Relaxed crystal structures

La (P63/mmc), relaxed in PBE:
{"group": "P6_3/mmc", "cell": {"a": 3.767, "c": 12.079}, "sites": [["La", "2a", 0, 0, 0], ["La", "2c", "1/3", "2/3", 0.25]]}

LaS (Fm-3m), relaxed in PBE:
{"group": "Fm-3m", "cell": {"a": 5.882}, "sites": [["La", "4a", 0, 0, 0], ["S", "4b", 0.5, 0.5, 0.5]]}

La2AsTe (P4/mmm), relaxed in PBE:
{"group": "P4/mmm", "cell": {"a": 4.485, "c": 6.34}, "sites": [["La", "1a", 0, 0, 0], ["La", "1d", 0.5, 0.5, 0.5], ["As", "1c", 0.5, 0.5, 0], ["Te", "1b", 0, 0, 0.5]]}

La2As (I4/mmm), relaxed in PBE:
{"group": "I4/mmm", "cell": {"a": 4.467, "c": 17.408}, "sites": [["La", "4c", 0, 0.5, 0], ["La", "4e", 0, 0, 0.3199], ["As", "4e", 0, 0, 0.1374]]}

BaLa3Sb2 (P4/nmm), relaxed in PBE:
{"group": "P4/nmm", "origin": 2, "cell": {"a": 4.792, "c": 18.59}, "sites": [["La", "4f", 0.75, 0.25, 0.2603], ["La", "2c", 0.25, 0.25, 0.5701], ["Ba", "2c", 0.25, 0.25, 0.9261], ["Sb", "2c", 0.25, 0.25, 0.1289], ["Sb", "2c", 0.25, 0.25, 0.3918]]}

SrLa3Sb2 (P4/nmm), relaxed in PBE:
{"group": "P4/nmm", "origin": 2, "cell": {"a": 4.731, "c": 18.229}, "sites": [["La", "4f", 0.75, 0.25, 0.2534], ["La", "2c", 0.25, 0.25, 0.5712], ["Sr", "2c", 0.25, 0.25, 0.9276], ["Sb", "2c", 0.25, 0.25, 0.1171], ["Sb", "2c", 0.25, 0.25, 0.3889]]}

KLa3Sb2 (P4/nmm), relaxed in PBE:
{"group": "P4/nmm", "origin": 2, "cell": {"a": 4.872, "c": 18.29}, "sites": [["La", "4f", 0.75, 0.25, 0.256], ["La", "2c", 0.25, 0.25, 0.5698], ["K", "2c", 0.25, 0.25, 0.9336], ["Sb", "2c", 0.25, 0.25, 0.1367], ["Sb", "2c", 0.25, 0.25, 0.3901]]}

BaLa3SnSb (P4/nmm), relaxed in PBE:
{"group": "P4/nmm", "origin": 2, "cell": {"a": 4.886, "c": 18.314}, "sites": [["La", "4f", 0.75, 0.25, 0.2572], ["La", "2c", 0.25, 0.25, 0.5703], ["Ba", "2c", 0.25, 0.25, 0.9287], ["Sn", "2c", 0.25, 0.25, 0.1326], ["Sb", "2c", 0.25, 0.25, 0.3913]]}

BaLa3PbBi (P4/nmm), relaxed in PBE:
{"group": "P4/nmm", "origin": 2, "cell": {"a": 4.943, "c": 18.542}, "sites": [["La", "4f", 0.75, 0.25, 0.2558], ["La", "2c", 0.25, 0.25, 0.5717], ["Ba", "2c", 0.25, 0.25, 0.9285], ["Pb", "2c", 0.25, 0.25, 0.1307], ["Bi", "2c", 0.25, 0.25, 0.3915]]}

BaLa3Sn2 (P4/nmm), relaxed in PBE:
{"group": "P4/nmm", "origin": 2, "cell": {"a": 4.933, "c": 18.345}, "sites": [["La", "4f", 0.75, 0.25, 0.2572], ["La", "2c", 0.25, 0.25, 0.5694], ["Ba", "2c", 0.25, 0.25, 0.9285], ["Sn", "2c", 0.25, 0.25, 0.1319], ["Sn", "2c", 0.25, 0.25, 0.3894]]}

BaLa5Sb3 (I4/mmm), relaxed in PBE:
{"group": "I4/mmm", "cell": {"a": 4.74, "c": 55.498}, "sites": [["La", "4c", 0, 0.5, 0], ["La", "8g", 0, 0.5, 0.1622], ["La", "4e", 0, 0, 0.1047], ["La", "4e", 0, 0, 0.4421], ["Ba", "4e", 0, 0, 0.2252], ["Sb", "4e", 0, 0, 0.0447], ["Sb", "4e", 0, 0, 0.3823], ["Sb", "4e", 0, 0, 0.2936]]}
